Relaxed crystal structures

Nb2Cr2C3 (Cmcm), relaxed in r2SCAN:
{"group": "Cmcm", "cell": {"a": 3.117, "b": 9.764, "c": 9.957}, "sites": [["Nb", "4b", 0, 0.5, 0], ["Nb", "4c", 0, 0.0427, 0.25], ["Cr", "8f", 0, 0.2318, 0.6201], ["C", "8f", 0, 0.1465, 0.0631], ["C", "4c", 0, 0.3863, 0.25]]}

Nb4MoC4 (I4/m), relaxed in r2SCAN:
{"group": "I4/m", "cell": {"a": 6.961, "c": 4.476}, "sites": [["Nb", "8h", 0.1923, 0.3924, 0], ["Mo", "2a", 0, 0, 0], ["C", "8h", 0.0975, 0.7024, 0]]}
